Cubic Mg4TiN4 from first principles

This crystal was built from Mg4ZrN4 (P-43m; itself a randomly generated crystal) by replacing Zr by Ti.

PBEsol: plane-wave DFT (VASP), gave the structure
HSEsol: hybrid DFT (VASP), at the PBEsol geometry
PET-MAD-S 1.6: machine-learned potential, relaxed for itself
revPBE: all-electron DFT (FLEUR), at the PBEsol geometry

Computing times, on virtual CPUs of a shared server
Method | k-points | One run
PBEsol (VASP) | 6×6×6 | not given
revPBE (FLEUR) | 6×6×6 | 5.4 min on 2 CPUs
HSEsol (VASP) | 3×3×3 | not given
PET-MAD-S 1.6 | n/a | under 1 s on 1 CPU
One run is the wall time to compute the 9-atom cell from scratch, at fixed geometry with those k-points, plus any analysis of its bands, orbitals and charges, which differs between methods.

The HSEsol k-mesh misses a band edge, which was reached by a step of 0.22 eV along the PBEsol bands. In PBEsol, the conduction edge lies off the points of symmetry and was only roughly located, which at times puts the electron mass 10% or more off.

Cubic, P-43m (No. 215), with a = 4.807 Å
N 4e (0.255, 0.255, 0.255)
Mg 3d (0, 0, 1/2), 1a (0, 0, 0)
Ti 1b (1/2, 1/2, 1/2)

Ti has 4 N at 2.04 Å.

Property | Method and value
Band gap (eV) | PBEsol gives 2.33, HSEsol gives 3.57, revPBE gives 2.41
Formation energy (eV/atom) | PBEsol gives −0.684, PET-MAD-S 1.6 gives −0.801
Volume per atom (Å³) | PBEsol gives 12.34, PET-MAD-S 1.6 gives 12.35
Mean static permittivity | PBEsol gives 14.6
Bulk modulus (GPa) | PBEsol gives 134, PET-MAD-S 1.6 gives 130
Harmonic-mean electron mass (m_e) | PBEsol gives 2.595, revPBE gives 3.127
Harmonic-mean hole mass (m_e) | PBEsol gives 1.20, revPBE gives 1.33
Long-wavelength refractive index | PBEsol gives 2.51
Shear modulus (GPa) | PBEsol gives 79, PET-MAD-S 1.6 gives 83

In PBEsol the gap is indirect; the valence edge is mainly N p; the conduction edge is mainly Ti d. Local-orbital PBE in the program CP2K disagrees on the harmonic-mean electron mass, giving 4.544 m_e.

At 0 K, PBEsol finds no imaginary vibration at the zone centre.